Relaxed structures from a DFT study of the fcc Cu(111) / 1 atomic plane of hcp Ru(0001) / fcc Cu(111) junction

They can include metastable forms and reference structures, such as a clean host or a free molecule. Learned potentials proposed many of the starting structures, and made any amorphous part.

The stack (Cu130Ru12), relaxed in r2SCAN under constraints:
142
Lattice="9.2 0 0 -4.6 7.9674 0 0 0 35" pbc="T T F"
Cu 5.308 0.204 6.5
Cu 2.831 0.817 6.5
Cu 0.354 1.43 6.5
Cu 7.077 2.043 6.5
Cu 4.6 2.656 6.5
Cu 2.123 3.269 6.5
Cu -0.354 3.882 6.5
Cu 6.369 4.494 6.5
Cu 3.892 5.107 6.5
Cu 1.415 5.72 6.5
Cu -1.062 6.333 6.5
Cu -3.538 6.946 6.5
Cu 3.185 7.559 6.5
Cu 1.415 0.409 8.551
Cu 8.138 1.021 8.551
Cu 5.662 1.634 8.551
Cu 3.185 2.247 8.551
Cu 0.708 2.86 8.551
Cu -1.769 3.473 8.551
Cu 4.954 4.086 8.551
Cu 2.477 4.699 8.551
Cu 0 5.312 8.551
Cu -2.477 5.925 8.551
Cu 4.246 6.537 8.551
Cu 1.769 7.15 8.551
Cu -0.708 7.763 8.551
Cu 6.718 0.608 10.592
Cu 4.242 1.223 10.591
Cu 1.764 1.834 10.591
Cu -0.709 2.448 10.592
Cu 6.012 3.061 10.589
Cu 3.533 3.673 10.591
Cu 1.056 4.288 10.589
Cu -1.421 4.899 10.597
Cu 5.301 5.509 10.593
Cu 2.827 6.125 10.592
Cu 0.346 6.741 10.593
Cu -2.128 7.349 10.59
Cu 4.594 7.964 10.592
Cu 5.301 0.205 12.649
Cu 2.826 0.808 12.637
Cu 0.349 1.423 12.649
Cu 7.074 2.041 12.631
Cu 4.596 2.657 12.637
Cu 2.109 3.266 12.636
Cu -0.357 3.875 12.647
Cu 6.357 4.488 12.648
Cu 3.88 5.102 12.649
Cu 1.404 5.719 12.631
Cu -1.069 6.335 12.649
Cu -3.546 6.938 12.632
Cu 3.177 7.555 12.648
Cu 1.409 0.376 14.688
Cu 8.11 1.032 14.694
Cu 5.674 1.646 14.686
Cu 3.174 2.243 14.654
Cu 0.709 2.843 14.724
Cu -1.765 3.49 14.686
Cu 4.928 4.078 14.726
Cu 2.441 4.705 14.686
Cu -0.038 5.307 14.689
Cu -2.473 5.896 14.688
Cu 4.26 6.54 14.693
Cu 1.755 7.12 14.693
Cu -0.712 7.775 14.725
Ru 9.13 0.114 16.884
Ru 6.643 0.5 16.884
Ru 4.323 1.408 16.884
Ru 1.869 1.679 16.884
Ru -0.741 2.547 16.884
Ru 6.103 3.165 16.884
Ru 3.333 3.666 16.884
Ru 0.916 4.32 16.884
Ru 5.394 5.492 16.884
Ru 2.954 6.124 16.884
Ru 0.274 6.675 16.884
Ru -2.092 7.222 16.884
Cu 0.709 2.843 19.044
Cu 4.928 4.078 19.042
Cu -0.712 7.776 19.043
Cu 1.409 0.377 19.08
Cu 8.11 1.032 19.073
Cu 5.675 1.646 19.081
Cu 3.175 2.244 19.113
Cu -1.765 3.491 19.081
Cu 2.441 4.705 19.081
Cu -0.037 5.308 19.078
Cu -2.473 5.896 19.079
Cu 4.26 6.541 19.075
Cu 1.756 7.121 19.074
Cu 5.301 0.206 21.118
Cu 2.826 0.809 21.131
Cu 0.35 1.425 21.118
Cu 7.074 2.042 21.136
Cu 4.597 2.658 21.131
Cu 2.109 3.267 21.132
Cu -0.357 3.877 21.12
Cu 6.357 4.489 21.119
Cu 3.881 5.104 21.118
Cu 1.404 5.72 21.136
Cu -1.068 6.336 21.119
Cu -3.546 6.939 21.136
Cu 3.178 7.556 21.12
Cu 6.719 0.61 23.176
Cu 4.243 1.224 23.177
Cu 1.765 1.835 23.177
Cu -0.708 2.45 23.175
Cu 6.013 3.063 23.178
Cu 3.534 3.675 23.177
Cu 1.056 4.289 23.178
Cu -1.42 4.901 23.171
Cu 5.302 5.511 23.175
Cu 2.828 6.127 23.176
Cu 0.347 6.742 23.175
Cu -2.128 7.351 23.178
Cu 4.595 7.966 23.176
Cu 1.417 0.411 25.217
Cu 8.14 1.024 25.217
Cu 5.663 1.637 25.217
Cu 3.186 2.249 25.217
Cu 0.709 2.862 25.217
Cu -1.768 3.475 25.217
Cu 4.955 4.088 25.217
Cu 2.478 4.701 25.217
Cu 0.001 5.314 25.217
Cu -2.476 5.927 25.217
Cu 4.247 6.54 25.217
Cu 1.771 7.153 25.217
Cu -0.706 7.765 25.217
Cu 5.309 0.207 27.268
Cu 2.832 0.819 27.268
Cu 0.355 1.432 27.268
Cu 7.078 2.045 27.268
Cu 4.601 2.658 27.268
Cu 2.124 3.271 27.268
Cu -0.353 3.884 27.268
Cu 6.37 4.497 27.268
Cu 3.894 5.11 27.268
Cu 1.417 5.722 27.268
Cu -1.06 6.335 27.268
Cu -3.537 6.948 27.268
Cu 3.186 7.561 27.268

The stack (Cu130Ru12), relaxed in r2SCAN under constraints:
142
Lattice="9.2 0 0 -4.6 7.9674 0 0 0 35" pbc="T T F"
Cu 5.308 0.204 6.5
Cu 2.831 0.817 6.5
Cu 0.354 1.43 6.5
Cu 7.077 2.043 6.5
Cu 4.6 2.656 6.5
Cu 2.123 3.269 6.5
Cu -0.354 3.882 6.5
Cu 6.369 4.494 6.5
Cu 3.892 5.107 6.5
Cu 1.415 5.72 6.5
Cu -1.062 6.333 6.5
Cu -3.538 6.946 6.5
Cu 3.185 7.559 6.5
Cu 1.415 0.409 8.551
Cu 8.138 1.021 8.551
Cu 5.662 1.634 8.551
Cu 3.185 2.247 8.551
Cu 0.708 2.86 8.551
Cu -1.769 3.473 8.551
Cu 4.954 4.086 8.551
Cu 2.477 4.699 8.551
Cu 0 5.312 8.551
Cu -2.477 5.925 8.551
Cu 4.246 6.537 8.551
Cu 1.769 7.15 8.551
Cu -0.708 7.763 8.551
Cu 6.721 0.608 10.593
Cu 4.243 1.222 10.592
Cu 1.765 1.833 10.593
Cu -0.712 2.446 10.591
Cu 6.012 3.06 10.596
Cu 3.534 3.671 10.594
Cu 1.058 4.285 10.592
Cu -1.42 4.9 10.593
Cu 5.305 5.51 10.592
Cu 2.827 6.124 10.592
Cu 0.35 6.737 10.592
Cu -2.126 7.351 10.592
Cu 4.597 7.962 10.593
Cu 5.303 0.205 12.636
Cu 2.828 0.818 12.644
Cu 0.345 1.426 12.643
Cu 7.074 2.036 12.649
Cu 4.593 2.653 12.649
Cu 2.116 3.265 12.649
Cu -0.362 3.875 12.635
Cu 6.367 4.494 12.649
Cu 3.892 5.102 12.636
Cu 1.411 5.716 12.645
Cu -1.065 6.332 12.649
Cu -3.54 6.939 12.644
Cu 3.182 7.553 12.649
Cu 1.409 0.405 14.674
Cu 8.138 1.012 14.717
Cu 5.661 1.655 14.694
Cu 3.172 2.241 14.717
Cu 0.687 2.865 14.69
Cu -1.801 3.46 14.695
Cu 4.969 4.062 14.695
Cu 2.5 4.705 14.686
Cu -0.01 5.275 14.685
Cu -2.481 5.928 14.718
Cu 4.24 6.516 14.691
Cu 1.739 7.163 14.686
Cu -0.698 7.765 14.692
Ru 6.687 0.721 16.876
Ru 4.322 1.304 16.881
Ru 1.601 1.833 16.88
Ru -0.826 2.479 16.88
Ru 3.643 3.644 16.877
Ru 1.216 4.29 16.877
Ru -1.504 4.82 16.875
Ru 5.33 5.402 16.881
Ru 2.744 6.26 16.872
Ru 0.271 6.596 16.874
Ru -2.054 7.495 16.882
Ru 4.673 7.831 16.884
Cu 5.298 0.195 19.038
Cu -0.356 3.882 19.039
Cu 3.879 5.111 19.04
Cu 2.827 0.848 19.072
Cu 0.317 1.417 19.071
Cu 7.048 2.06 19.061
Cu 4.618 2.663 19.062
Cu 2.13 3.258 19.067
Cu 6.356 4.468 19.062
Cu 1.408 5.718 19.082
Cu -1.085 6.325 19.064
Cu -3.522 6.927 19.071
Cu 3.177 7.574 19.065
Cu 1.405 0.405 21.112
Cu 8.124 1.02 21.12
Cu 5.649 1.627 21.107
Cu 3.178 2.247 21.122
Cu 0.7 2.857 21.108
Cu -1.776 3.468 21.107
Cu 4.943 4.086 21.108
Cu 2.471 4.696 21.114
Cu -0.012 5.304 21.113
Cu -2.487 5.916 21.12
Cu 4.234 6.536 21.108
Cu 1.756 7.15 21.113
Cu -0.719 7.757 21.108
Cu 6.711 0.61 23.165
Cu 4.236 1.221 23.163
Cu 1.758 1.835 23.165
Cu -0.719 2.45 23.163
Cu 6.004 3.061 23.161
Cu 3.528 3.674 23.165
Cu 1.051 4.287 23.164
Cu -1.427 4.898 23.165
Cu 5.295 5.513 23.163
Cu 2.819 6.126 23.164
Cu 0.342 6.737 23.164
Cu -2.134 7.351 23.164
Cu 4.588 7.964 23.165
Cu 5.293 0.195 25.206
Cu 2.816 0.808 25.206
Cu 0.339 1.421 25.206
Cu 7.062 2.034 25.206
Cu 4.585 2.647 25.206
Cu 2.108 3.26 25.206
Cu -0.369 3.872 25.206
Cu 6.354 4.485 25.206
Cu 3.877 5.098 25.206
Cu 1.4 5.711 25.206
Cu -1.077 6.324 25.206
Cu -3.554 6.937 25.206
Cu 3.169 7.55 25.206
Cu 1.4 0.399 27.257
Cu 8.123 1.012 27.257
Cu 5.646 1.625 27.257
Cu 3.169 2.238 27.257
Cu 0.693 2.851 27.257
Cu -1.784 3.464 27.257
Cu 4.939 4.077 27.257
Cu 2.462 4.69 27.257
Cu -0.015 5.302 27.257
Cu -2.492 5.915 27.257
Cu 4.231 6.528 27.257
Cu 1.754 7.141 27.257
Cu -0.723 7.754 27.257

The stack (Cu130Ru12), relaxed in r2SCAN under constraints:
142
Lattice="9.2 0 0 -4.6 7.9674 0 0 0 35" pbc="T T F"
Cu 5.308 0.204 6.5
Cu 2.831 0.817 6.5
Cu 0.354 1.43 6.5
Cu 7.077 2.043 6.5
Cu 4.6 2.656 6.5
Cu 2.123 3.269 6.5
Cu -0.354 3.882 6.5
Cu 6.369 4.494 6.5
Cu 3.892 5.107 6.5
Cu 1.415 5.72 6.5
Cu -1.062 6.333 6.5
Cu -3.538 6.946 6.5
Cu 3.185 7.559 6.5
Cu 1.415 0.409 8.551
Cu 8.138 1.021 8.551
Cu 5.662 1.634 8.551
Cu 3.185 2.247 8.551
Cu 0.708 2.86 8.551
Cu -1.769 3.473 8.551
Cu 4.954 4.086 8.551
Cu 2.477 4.699 8.551
Cu 0 5.312 8.551
Cu -2.477 5.925 8.551
Cu 4.246 6.537 8.551
Cu 1.769 7.15 8.551
Cu -0.708 7.763 8.551
Cu 6.723 0.609 10.592
Cu 4.244 1.222 10.589
Cu 1.765 1.834 10.591
Cu -0.713 2.449 10.589
Cu 6.011 3.06 10.597
Cu 3.533 3.67 10.593
Cu 1.058 4.286 10.591
Cu -1.422 4.902 10.593
Cu 5.303 5.51 10.589
Cu 2.825 6.125 10.592
Cu 0.35 6.736 10.591
Cu -2.127 7.351 10.59
Cu 4.596 7.962 10.591
Cu 5.307 0.202 12.631
Cu 2.829 0.819 12.636
Cu 0.342 1.428 12.636
Cu 7.076 2.037 12.647
Cu 4.59 2.65 12.648
Cu 2.113 3.264 12.649
Cu -0.364 3.881 12.631
Cu 6.364 4.497 12.649
Cu 3.887 5.1 12.632
Cu 1.41 5.717 12.648
Cu -1.067 6.334 12.649
Cu -3.541 6.937 12.636
Cu 3.183 7.553 12.649
Cu 1.408 0.406 14.653
Cu 8.143 1.005 14.723
Cu 5.668 1.651 14.685
Cu 3.162 2.24 14.725
Cu 0.674 2.867 14.686
Cu -1.804 3.469 14.69
Cu 4.961 4.058 14.688
Cu 2.494 4.702 14.692
Cu -0.011 5.283 14.692
Cu -2.479 5.938 14.724
Cu 4.243 6.506 14.687
Cu 1.744 7.161 14.693
Cu -0.692 7.775 14.685
Ru 6.693 0.711 16.883
Ru 4.338 1.33 16.885
Ru 1.568 1.829 16.882
Ru -0.85 2.483 16.885
Ru 3.629 3.655 16.884
Ru 1.188 4.288 16.883
Ru -1.491 4.837 16.884
Ru 5.344 5.385 16.885
Ru 2.765 6.244 16.882
Ru 0.279 6.63 16.883
Ru -2.042 7.539 16.88
Ru -4.495 7.809 16.882
Cu 8.144 1.006 19.048
Cu 3.162 2.244 19.046
Cu -2.475 5.942 19.047
Cu 1.41 0.408 19.115
Cu 5.67 1.654 19.089
Cu 0.679 2.872 19.083
Cu -1.8 3.473 19.086
Cu 4.96 4.062 19.087
Cu 2.494 4.706 19.079
Cu -0.009 5.287 19.079
Cu 4.241 6.51 19.082
Cu 1.746 7.164 19.077
Cu -0.69 7.776 19.082
Cu 6.718 0.611 21.132
Cu 4.236 1.229 21.13
Cu 1.762 1.841 21.134
Cu -0.718 2.442 21.13
Cu 6.009 3.061 21.146
Cu 3.533 3.672 21.131
Cu 1.056 4.288 21.135
Cu -1.425 4.901 21.131
Cu 5.309 5.513 21.13
Cu 2.823 6.126 21.134
Cu 0.347 6.737 21.134
Cu -2.125 7.349 21.134
Cu 4.589 7.961 21.134
Cu 5.299 0.203 23.181
Cu 2.823 0.815 23.183
Cu 0.346 1.427 23.183
Cu 7.07 2.04 23.187
Cu 4.591 2.654 23.186
Cu 2.116 3.267 23.185
Cu -0.362 3.878 23.181
Cu 6.362 4.493 23.186
Cu 3.885 5.105 23.181
Cu 1.408 5.718 23.186
Cu -1.069 6.329 23.185
Cu -3.546 6.945 23.183
Cu 3.176 7.557 23.185
Cu 1.404 0.403 25.225
Cu 8.127 1.016 25.225
Cu 5.65 1.628 25.225
Cu 3.173 2.241 25.225
Cu 0.696 2.854 25.225
Cu -1.781 3.467 25.225
Cu 4.942 4.08 25.225
Cu 2.466 4.693 25.225
Cu -0.011 5.306 25.225
Cu -2.488 5.919 25.225
Cu 4.235 6.532 25.225
Cu 1.758 7.144 25.225
Cu -0.719 7.757 25.225
Cu 6.712 0.607 27.276
Cu 4.235 1.22 27.276
Cu 1.758 1.833 27.276
Cu -0.719 2.446 27.276
Cu 6.004 3.059 27.276
Cu 3.527 3.671 27.276
Cu 1.05 4.284 27.276
Cu -1.427 4.897 27.276
Cu 5.296 5.51 27.276
Cu 2.819 6.123 27.276
Cu 0.342 6.736 27.276
Cu -2.134 7.349 27.276
Cu 4.589 7.962 27.276

The stack (Cu130Ru12), relaxed in r2SCAN under constraints:
142
Lattice="9.2 0 0 -4.6 7.9674 0 0 0 35" pbc="T T F"
Cu 5.308 0.204 6.5
Cu 2.831 0.817 6.5
Cu 0.354 1.43 6.5
Cu 7.077 2.043 6.5
Cu 4.6 2.656 6.5
Cu 2.123 3.269 6.5
Cu -0.354 3.882 6.5
Cu 6.369 4.494 6.5
Cu 3.892 5.107 6.5
Cu 1.415 5.72 6.5
Cu -1.062 6.333 6.5
Cu -3.538 6.946 6.5
Cu 3.185 7.559 6.5
Cu 1.415 0.409 8.551
Cu 8.138 1.021 8.551
Cu 5.662 1.634 8.551
Cu 3.185 2.247 8.551
Cu 0.708 2.86 8.551
Cu -1.769 3.473 8.551
Cu 4.954 4.086 8.551
Cu 2.477 4.699 8.551
Cu 0 5.312 8.551
Cu -2.477 5.925 8.551
Cu 4.246 6.537 8.551
Cu 1.769 7.15 8.551
Cu -0.708 7.763 8.551
Cu 6.719 0.608 10.592
Cu 4.243 1.223 10.591
Cu 1.765 1.834 10.59
Cu -0.712 2.447 10.595
Cu 6.012 3.06 10.589
Cu 3.535 3.674 10.594
Cu 1.057 4.285 10.591
Cu -1.418 4.899 10.589
Cu 5.304 5.512 10.589
Cu 2.827 6.125 10.592
Cu 0.351 6.738 10.593
Cu -2.126 7.35 10.595
Cu 4.598 7.963 10.591
Cu 5.298 0.203 12.641
Cu 2.826 0.815 12.641
Cu 0.35 1.426 12.641
Cu 7.064 2.039 12.646
Cu 4.598 2.652 12.644
Cu 2.117 3.265 12.64
Cu -0.36 3.88 12.644
Cu 6.364 4.491 12.629
Cu 3.891 5.11 12.645
Cu 1.411 5.711 12.641
Cu -1.062 6.323 12.645
Cu -3.545 6.941 12.644
Cu 3.184 7.558 12.641
Cu 1.427 0.388 14.698
Cu 8.132 1.042 14.693
Cu 5.648 1.611 14.728
Cu 3.183 2.265 14.696
Cu 0.679 2.847 14.696
Cu -1.787 3.489 14.688
Cu 4.973 4.079 14.689
Cu 2.494 4.68 14.692
Cu 0.012 5.308 14.729
Cu -2.497 5.898 14.687
Cu 4.23 6.546 14.727
Cu 1.764 7.144 14.66
Cu -0.736 7.744 14.693
Ru 5.216 0.014 16.895
Ru 2.895 0.922 16.892
Ru 0.409 1.308 16.894
Ru 7.029 2.167 16.89
Ru 4.664 2.715 16.891
Ru 1.985 3.264 16.893
Ru -0.456 3.897 16.891
Ru 4.023 5.069 16.891
Ru 1.605 5.723 16.893
Ru -1.165 6.223 16.891
Ru -3.52 6.841 16.892
Ru 3.069 7.71 16.893
Cu 0.011 5.311 19.05
Cu 1.429 0.39 19.082
Cu 8.13 1.045 19.088
Cu 5.651 1.614 19.051
Cu 3.184 2.269 19.083
Cu 0.679 2.849 19.083
Cu -1.788 3.493 19.087
Cu 4.977 4.083 19.085
Cu 2.498 4.684 19.089
Cu -2.495 5.899 19.09
Cu 4.23 6.547 19.052
Cu 1.765 7.146 19.122
Cu -0.735 7.744 19.09
Cu 6.714 0.614 21.139
Cu 4.239 1.216 21.127
Cu 1.763 1.834 21.128
Cu -0.714 2.451 21.144
Cu 6.008 3.054 21.126
Cu 3.536 3.67 21.144
Cu 1.06 4.287 21.126
Cu -1.417 4.9 21.127
Cu 5.297 5.513 21.128
Cu 2.831 6.123 21.14
Cu 0.343 6.731 21.139
Cu -2.134 7.348 21.145
Cu 4.59 7.965 21.127
Cu 5.299 0.199 23.185
Cu 2.822 0.814 23.184
Cu 0.347 1.425 23.184
Cu 7.069 2.04 23.186
Cu 4.594 2.649 23.183
Cu 2.114 3.264 23.184
Cu -0.361 3.88 23.183
Cu 6.361 4.49 23.179
Cu 3.885 5.101 23.186
Cu 1.407 5.716 23.185
Cu -1.071 6.328 23.186
Cu -3.55 6.941 23.183
Cu 3.176 7.555 23.185
Cu 1.403 0.399 25.225
Cu 8.126 1.012 25.225
Cu 5.649 1.625 25.225
Cu 3.172 2.238 25.225
Cu 0.695 2.851 25.225
Cu -1.782 3.464 25.225
Cu 4.941 4.077 25.225
Cu 2.464 4.689 25.225
Cu -0.013 5.302 25.225
Cu -2.49 5.915 25.225
Cu 4.233 6.528 25.225
Cu 1.757 7.141 25.225
Cu -0.72 7.754 25.225
Cu 6.71 0.604 27.276
Cu 4.233 1.216 27.276
Cu 1.757 1.829 27.276
Cu -0.72 2.442 27.276
Cu 6.003 3.055 27.276
Cu 3.526 3.668 27.276
Cu 1.049 4.281 27.276
Cu -1.428 4.894 27.276
Cu 5.295 5.507 27.276
Cu 2.818 6.12 27.276
Cu 0.341 6.732 27.276
Cu -2.136 7.345 27.276
Cu 4.587 7.958 27.276

The stack (Cu130Ru12), relaxed in r2SCAN under constraints:
142
Lattice="9.2 0 0 -4.6 7.9674 0 0 0 35" pbc="T T F"
Cu 5.308 0.204 6.5
Cu 2.831 0.817 6.5
Cu 0.354 1.43 6.5
Cu 7.077 2.043 6.5
Cu 4.6 2.656 6.5
Cu 2.123 3.269 6.5
Cu -0.354 3.882 6.5
Cu 6.369 4.494 6.5
Cu 3.892 5.107 6.5
Cu 1.415 5.72 6.5
Cu -1.062 6.333 6.5
Cu -3.538 6.946 6.5
Cu 3.185 7.559 6.5
Cu 1.415 0.409 8.551
Cu 8.138 1.021 8.551
Cu 5.662 1.634 8.551
Cu 3.185 2.247 8.551
Cu 0.708 2.86 8.551
Cu -1.769 3.473 8.551
Cu 4.954 4.086 8.551
Cu 2.477 4.699 8.551
Cu 0 5.312 8.551
Cu -2.477 5.925 8.551
Cu 4.246 6.537 8.551
Cu 1.769 7.15 8.551
Cu -0.708 7.763 8.551
Cu 6.718 0.607 10.593
Cu 4.241 1.219 10.591
Cu 1.765 1.833 10.596
Cu -0.713 2.444 10.593
Cu 6.011 3.059 10.592
Cu 3.533 3.673 10.593
Cu 1.058 4.284 10.591
Cu -1.42 4.897 10.592
Cu 5.303 5.51 10.592
Cu 2.827 6.124 10.592
Cu 0.35 6.735 10.592
Cu -2.126 7.349 10.593
Cu 4.595 7.963 10.591
Cu 5.297 0.198 12.642
Cu 2.825 0.808 12.648
Cu 0.344 1.425 12.649
Cu 7.068 2.037 12.648
Cu 4.589 2.647 12.634
Cu 2.119 3.267 12.649
Cu -0.356 3.874 12.636
Cu 6.363 4.489 12.644
Cu 3.887 5.105 12.648
Cu 1.412 5.711 12.643
Cu -1.066 6.325 12.648
Cu -3.546 6.945 12.635
Cu 3.18 7.558 12.643
Cu 1.411 0.426 14.693
Cu 8.122 1.011 14.717
Cu 5.637 1.635 14.689
Cu 3.149 2.23 14.693
Cu 0.72 2.833 14.694
Cu -1.749 3.476 14.685
Cu 4.941 4.045 14.683
Cu 2.47 4.699 14.717
Cu -0.009 5.287 14.69
Cu -2.511 5.934 14.685
Cu 4.252 6.536 14.691
Cu 1.759 7.143 14.672
Cu -0.712 7.749 14.716
Ru 0.072 0.075 16.881
Ru 6.549 0.603 16.879
Ru 4.122 1.249 16.88
Ru -0.606 2.414 16.877
Ru 6.166 3.06 16.875
Ru 3.444 3.589 16.876
Ru 1.08 4.172 16.88
Ru -1.507 5.03 16.87
Ru 5.22 5.365 16.872
Ru 2.896 6.267 16.882
Ru 0.424 6.6 16.884
Ru -2.164 7.458 16.876
Cu 4.595 2.653 19.043
Cu -0.372 3.882 19.043
Cu -3.553 6.932 19.042
Cu 5.266 0.188 19.076
Cu 2.799 0.83 19.068
Cu 0.366 1.433 19.068
Cu 7.077 2.026 19.069
Cu 2.105 3.24 19.069
Cu 6.357 4.489 19.085
Cu 3.863 5.098 19.067
Cu 1.427 5.697 19.076
Cu -1.071 6.344 19.068
Cu 3.176 7.586 19.077
Cu 9.196 0.001 21.119
Cu 6.711 0.614 21.124
Cu 4.234 1.228 21.119
Cu 1.761 1.838 21.129
Cu -0.715 2.454 21.117
Cu 6.006 3.061 21.118
Cu 3.533 3.674 21.116
Cu 1.053 4.285 21.119
Cu -1.421 4.903 21.117
Cu 5.298 5.517 21.117
Cu 2.825 6.13 21.123
Cu 0.346 6.737 21.123
Cu -2.135 7.354 21.116
Cu 1.41 0.409 23.174
Cu 8.132 1.023 23.17
Cu 5.654 1.637 23.172
Cu 3.179 2.249 23.174
Cu 0.701 2.861 23.174
Cu -1.776 3.474 23.171
Cu 4.948 4.088 23.17
Cu 2.471 4.7 23.17
Cu -0.006 5.311 23.172
Cu -2.482 5.925 23.17
Cu 4.242 6.54 23.172
Cu 1.763 7.151 23.174
Cu -0.714 7.764 23.17
Cu 5.306 0.212 25.213
Cu 2.83 0.825 25.213
Cu 0.353 1.438 25.213
Cu 7.076 2.051 25.213
Cu 4.599 2.664 25.213
Cu 2.122 3.277 25.213
Cu -0.355 3.89 25.213
Cu 6.368 4.503 25.213
Cu 3.891 5.115 25.213
Cu 1.414 5.728 25.213
Cu -1.063 6.341 25.213
Cu -3.54 6.954 25.213
Cu 3.183 7.567 25.213
Cu -0.001 0.008 27.264
Cu 6.722 0.621 27.264
Cu 4.245 1.234 27.264
Cu 1.768 1.847 27.264
Cu -0.709 2.46 27.264
Cu 6.014 3.073 27.264
Cu 3.537 3.685 27.264
Cu 1.06 4.298 27.264
Cu -1.417 4.911 27.264
Cu 5.306 5.524 27.264
Cu 2.83 6.137 27.264
Cu 0.353 6.75 27.264
Cu -2.124 7.363 27.264

The stack (Cu130Ru12), relaxed in r2SCAN under constraints:
142
Lattice="9.2 0 0 -4.6 7.9674 0 0 0 35" pbc="T T F"
Cu 5.308 0.204 6.5
Cu 2.831 0.817 6.5
Cu 0.354 1.43 6.5
Cu 7.077 2.043 6.5
Cu 4.6 2.656 6.5
Cu 2.123 3.269 6.5
Cu -0.354 3.882 6.5
Cu 6.369 4.494 6.5
Cu 3.892 5.107 6.5
Cu 1.415 5.72 6.5
Cu -1.062 6.333 6.5
Cu -3.538 6.946 6.5
Cu 3.185 7.559 6.5
Cu 1.415 0.409 8.551
Cu 8.138 1.021 8.551
Cu 5.662 1.634 8.551
Cu 3.185 2.247 8.551
Cu 0.708 2.86 8.551
Cu -1.769 3.473 8.551
Cu 4.954 4.086 8.551
Cu 2.477 4.699 8.551
Cu 0 5.312 8.551
Cu -2.477 5.925 8.551
Cu 4.246 6.537 8.551
Cu 1.769 7.15 8.551
Cu -0.708 7.763 8.551
Cu 6.717 0.608 10.592
Cu 4.241 1.221 10.59
Cu 1.763 1.832 10.59
Cu -0.714 2.446 10.594
Cu 6.01 3.06 10.594
Cu 3.533 3.671 10.594
Cu 1.056 4.283 10.592
Cu -1.42 4.896 10.594
Cu 5.304 5.511 10.592
Cu 2.825 6.123 10.59
Cu 0.349 6.736 10.594
Cu -2.127 7.348 10.59
Cu 4.595 7.962 10.594
Cu 5.296 0.201 12.645
Cu 2.823 0.811 12.635
Cu 0.347 1.427 12.647
Cu 7.068 2.034 12.646
Cu 4.595 2.647 12.648
Cu 2.115 3.258 12.645
Cu -0.359 3.875 12.647
Cu 6.36 4.49 12.647
Cu 3.888 5.103 12.641
Cu 1.408 5.71 12.64
Cu -1.073 6.326 12.648
Cu -3.542 6.941 12.645
Cu 3.173 7.554 12.64
Cu 1.428 0.407 14.695
Cu 8.139 1.001 14.695
Cu 5.657 1.627 14.722
Cu 3.167 2.214 14.696
Cu 0.691 2.857 14.721
Cu -1.781 3.463 14.679
Cu 4.925 4.072 14.698
Cu 2.489 4.672 14.688
Cu -0.009 5.318 14.696
Cu -2.491 5.907 14.722
Cu 4.238 6.56 14.687
Cu 1.728 7.13 14.688
Cu -0.739 7.771 14.696
Ru 5.183 0.224 16.884
Ru 0.457 1.389 16.887
Ru 7.229 2.035 16.889
Ru 4.507 2.564 16.889
Ru 2.143 3.147 16.884
Ru -0.444 4.006 16.894
Ru 6.282 4.34 16.892
Ru 3.958 5.242 16.882
Ru 1.486 5.575 16.88
Ru -1.102 6.434 16.887
Ru -3.466 7.017 16.882
Ru 3.011 7.546 16.885
Cu 3.532 3.675 19.047
Cu 0.35 6.725 19.047
Cu 4.585 7.954 19.047
Cu 6.7 0.611 19.075
Cu 4.212 1.206 19.071
Cu 1.782 1.809 19.07
Cu -0.686 2.452 19.079
Cu 6.003 3.021 19.081
Cu 1.053 4.262 19.074
Cu -1.449 4.91 19.079
Cu 5.315 5.512 19.072
Cu 2.822 6.118 19.091
Cu -2.126 7.369 19.07
Cu 1.407 0.402 21.115
Cu 8.131 1.014 21.116
Cu 5.652 1.624 21.13
Cu 3.182 2.243 21.115
Cu 0.707 2.85 21.128
Cu -1.774 3.465 21.12
Cu 4.95 4.081 21.116
Cu 2.475 4.688 21.121
Cu -0.003 5.302 21.116
Cu -2.483 5.922 21.128
Cu 4.243 6.534 21.121
Cu 1.759 7.142 21.122
Cu -0.712 7.752 21.116
Cu 5.304 0.197 23.173
Cu 2.828 0.81 23.168
Cu 0.35 1.421 23.171
Cu 7.074 2.036 23.173
Cu 4.596 2.651 23.171
Cu 2.121 3.261 23.173
Cu -0.357 3.875 23.172
Cu 6.366 4.488 23.172
Cu 3.89 5.102 23.172
Cu 1.413 5.712 23.172
Cu -1.063 6.326 23.171
Cu -3.542 6.94 23.173
Cu 3.181 7.552 23.171
Cu 0.002 0 25.213
Cu 6.725 0.613 25.213
Cu 4.248 1.225 25.213
Cu 1.771 1.838 25.213
Cu -0.706 2.451 25.213
Cu 6.017 3.064 25.213
Cu 3.54 3.677 25.213
Cu 1.063 4.29 25.213
Cu -1.414 4.903 25.213
Cu 5.309 5.516 25.213
Cu 2.832 6.128 25.213
Cu 0.355 6.741 25.213
Cu -2.121 7.354 25.213
Cu 1.417 0.408 27.264
Cu 8.14 1.021 27.264
Cu 5.663 1.634 27.264
Cu 3.186 2.247 27.264
Cu 0.709 2.86 27.264
Cu -1.768 3.473 27.264
Cu 4.955 4.086 27.264
Cu 2.479 4.698 27.264
Cu 0.002 5.311 27.264
Cu -2.475 5.924 27.264
Cu 4.248 6.537 27.264
Cu 1.771 7.15 27.264
Cu -0.706 7.763 27.264
